Relaxed surfaces of NaCa3IrO6 (R-3c)

Miller indices refer to the conventional cell with roughly a = 9.2 Å, c = 11.2 Å. A slab's termination, or an adsorbate's site, needn't be the most stable one. Unless it was free, the lattice is the bulk crystal's, which may come from another functional.

A (11-20) slab with H added as an adsorbate (12 Ca, 1 H, 4 Ir, 4 Na and 24 O atoms, net moment 1 μB), relaxed in r2SCAN with the first 15 atoms held:
45
Lattice="6.4269 0 0 -0.1346 9.1751 0 0 0 22.9942" pbc="T T F"
O 0.351 5.627 6.412
O 2.649 8.135 6.41
Ca 0.78 0.725 6.544
Ca 2.354 3.864 6.544
O 2.807 1.722 6.937
O 0.331 2.865 6.948
Ca 4.713 6.882 6.948
O 4.335 4.64 7.323
O 5.091 9.123 7.322
Na 4.779 2.295 7.72
Ir 3.274 0.011 7.882
Ir 6.286 4.578 7.885
Na 1.499 6.882 7.977
O 1.742 4.594 8.597
O 1.257 9.171 8.594
O 5.927 6.249 8.969
O 3.506 7.515 8.961
Ca 1.573 2.298 9.337
O 3.744 1.06 9.462
O 5.819 3.536 9.472
Ca 5.626 8.523 9.645
Ca 3.793 5.231 9.674
Ca 0.602 5.258 10.787
Ca 2.415 8.533 10.845
O 0.502 1.04 10.998
O 2.566 3.499 11.038
Ca 4.768 2.32 11.158
O 2.704 6.247 11.572
O 0.3 7.506 11.585
O 4.97 4.619 11.914
O 4.446 9.167 11.901
Ir 0.03 0.035 12.601
Na 4.721 6.884 12.58
Na 1.532 2.29 12.733
Ir 3.08 4.588 12.665
O 1.997 0.004 13.16
O 5.93 1.803 13.45
Ca 1.582 6.969 13.566
O 3.395 2.907 13.74
O 1.159 4.598 13.66
Ca 3.971 0.751 13.956
Ca 5.357 3.916 14.048
O 5.856 8.226 14.119
O 3.598 5.696 14.185
H 1.624 4.305 14.46

A (11-20) slab with H added as an adsorbate (12 Ca, 1 H, 4 Ir, 4 Na and 24 O atoms, net moment 1 μB), relaxed in r2SCAN with the first 15 atoms held:
45
Lattice="6.4269 0 0 -0.1346 9.1751 0 0 0 22.9942" pbc="T T F"
O 0.351 5.627 6.412
O 2.649 8.135 6.41
Ca 0.78 0.725 6.544
Ca 2.354 3.864 6.544
O 2.807 1.722 6.937
O 0.331 2.865 6.948
Ca 4.713 6.882 6.948
O 4.335 4.64 7.323
O 5.091 9.123 7.322
Na 4.779 2.295 7.72
Ir 3.274 0.011 7.882
Ir 6.286 4.578 7.885
Na 1.499 6.882 7.977
O 1.742 4.594 8.597
O 1.257 9.171 8.594
O 5.919 6.245 8.978
O 3.502 7.521 8.977
Ca 1.556 2.292 9.342
O 3.74 1.064 9.464
O 5.817 3.527 9.461
Ca 3.788 5.209 9.62
Ca 5.633 8.552 9.64
Ca 0.605 5.216 10.85
Ca 2.366 8.58 10.847
O 0.494 1.066 11.002
O 2.581 3.514 11.027
Ca 4.796 2.284 11.131
O 2.694 6.218 11.55
O 0.306 7.524 11.616
O 4.938 4.615 11.867
O 4.431 9.125 11.922
Na 4.71 6.885 12.315
Ir 0.024 0.018 12.642
Ir 3.074 4.601 12.626
Na 1.507 2.301 12.702
O 1.155 4.666 13.245
O 1.947 0.004 13.251
O 5.94 1.749 13.517
O 3.48 2.953 13.577
Ca 1.564 6.909 13.628
Ca 3.955 0.742 13.947
Ca 5.539 3.983 13.939
O 3.693 5.814 14.073
H 5.134 7.356 14.372
O 5.84 8.027 14.382

A (11-20) slab with H added as an adsorbate (12 Ca, 1 H, 4 Ir, 4 Na and 24 O atoms, net moment 1 μB), relaxed in r2SCAN with the first 15 atoms held:
45
Lattice="6.4269 0 0 -0.1346 9.1751 0 0 0 22.9942" pbc="T T F"
O 0.351 5.627 6.412
O 2.649 8.135 6.41
Ca 0.78 0.725 6.544
Ca 2.354 3.864 6.544
O 2.807 1.722 6.937
O 0.331 2.865 6.948
Ca 4.713 6.882 6.948
O 4.335 4.64 7.323
O 5.091 9.123 7.322
Na 4.779 2.295 7.72
Ir 3.274 0.011 7.882
Ir 6.286 4.578 7.885
Na 1.499 6.882 7.977
O 1.742 4.594 8.597
O 1.257 9.171 8.594
O 5.918 6.246 8.962
O 3.502 7.522 8.972
Ca 1.562 2.284 9.336
O 3.744 1.056 9.47
O 5.82 3.524 9.456
Ca 3.806 5.251 9.629
Ca 5.641 8.536 9.665
Ca 0.602 5.23 10.836
Ca 2.422 8.543 10.87
O 2.655 3.529 10.987
O 0.573 1.141 11.086
Ca 4.792 2.265 11.108
O 0.306 7.53 11.522
O 2.699 6.213 11.586
O 5.012 4.604 11.875
O 4.522 9.138 11.901
Na 4.725 6.865 12.524
Ir 3.14 4.525 12.579
Ir -0.017 9.136 12.666
Na 1.654 2.263 12.767
O 1.181 4.545 13.179
O 1.914 9.082 13.278
O 3.771 2.736 13.38
Ca 1.471 6.832 13.556
Ca 4.072 0.562 13.949
Ca 5.591 3.956 13.963
O 6.268 1.61 14.084
O 3.649 5.49 14.108
O 5.867 7.996 14.146
H 0.396 1.211 14.765

A (11-20) slab with H added as an adsorbate (12 Ca, 1 H, 4 Ir, 4 Na and 24 O atoms, net moment 1 μB), relaxed in r2SCAN with the first 15 atoms held:
45
Lattice="6.4269 0 0 -0.1346 9.1751 0 0 0 22.9942" pbc="T T F"
O 0.351 5.627 6.412
O 2.649 8.135 6.41
Ca 0.78 0.725 6.544
Ca 2.354 3.864 6.544
O 2.807 1.722 6.937
O 0.331 2.865 6.948
Ca 4.713 6.882 6.948
O 4.335 4.64 7.323
O 5.091 9.123 7.322
Na 4.779 2.295 7.72
Ir 3.274 0.011 7.882
Ir 6.286 4.578 7.885
Na 1.499 6.882 7.977
O 1.742 4.594 8.597
O 1.257 9.171 8.594
O 5.918 6.248 8.965
O 3.502 7.522 8.971
Ca 1.552 2.28 9.332
O 3.737 1.059 9.471
O 5.816 3.529 9.461
Ca 3.799 5.25 9.635
Ca 5.64 8.536 9.668
Ca 0.582 5.23 10.84
Ca 2.4 8.547 10.853
O 0.517 1.09 11.015
O 2.624 3.538 10.999
Ca 4.804 2.261 11.13
O 2.71 6.241 11.571
O 0.294 7.504 11.592
O 4.979 4.583 11.896
O 4.479 9.127 11.933
Ir 3.099 4.54 12.59
Na 4.732 6.868 12.583
Na 1.563 2.267 12.721
Ir -0.06 9.173 12.654
O 1.143 4.575 13.17
O 1.856 9.078 13.263
O 3.6 2.792 13.453
Ca 1.538 6.81 13.527
O 6.079 1.621 13.707
Ca 3.968 0.682 13.937
Ca 5.586 3.823 13.942
O 3.598 5.543 14.102
O 5.85 7.998 14.335
H 6.214 8.517 15.061

A (11-20) slab (12 Ca, 4 Ir, 4 Na and 24 O atoms), relaxed in r2SCAN with the first 15 atoms held:
44
Lattice="6.4269 0 0 -0.1346 9.1751 0 0 0 22.9942" pbc="T T F"
O 0.351 5.627 6.412
O 2.649 8.135 6.41
Ca 0.78 0.725 6.544
Ca 2.354 3.864 6.544
O 2.807 1.722 6.937
O 0.331 2.865 6.948
Ca 4.713 6.882 6.948
O 4.335 4.64 7.323
O 5.091 9.123 7.322
Na 4.779 2.295 7.72
Ir 3.274 0.011 7.882
Ir 6.286 4.578 7.885
Na 1.499 6.882 7.977
O 1.742 4.594 8.597
O 1.257 9.171 8.594
O 5.916 6.247 8.957
O 3.508 7.519 8.957
Ca 1.566 2.294 9.331
O 3.738 1.064 9.464
O 5.82 3.526 9.467
Ca 3.794 5.242 9.644
Ca 5.632 8.52 9.646
Ca 0.578 5.242 10.852
Ca 2.42 8.521 10.853
O 0.529 1.06 11.034
O 2.606 3.525 11.031
Ca 4.779 2.295 11.165
O 2.702 6.246 11.54
O 0.297 7.516 11.542
O 4.953 4.596 11.897
O 4.472 9.169 11.899
Na 4.714 6.881 12.521
Ir 0.062 0.01 12.615
Ir 3.071 4.579 12.612
Na 1.565 2.296 12.787
O 1.119 4.64 13.176
O 1.878 9.125 13.181
O 3.542 2.868 13.549
Ca 1.498 6.881 13.549
O 6.018 1.724 13.557
Ca 5.562 3.866 13.949
Ca 3.998 0.727 13.95
O 3.561 5.629 14.086
O 5.863 8.134 14.087
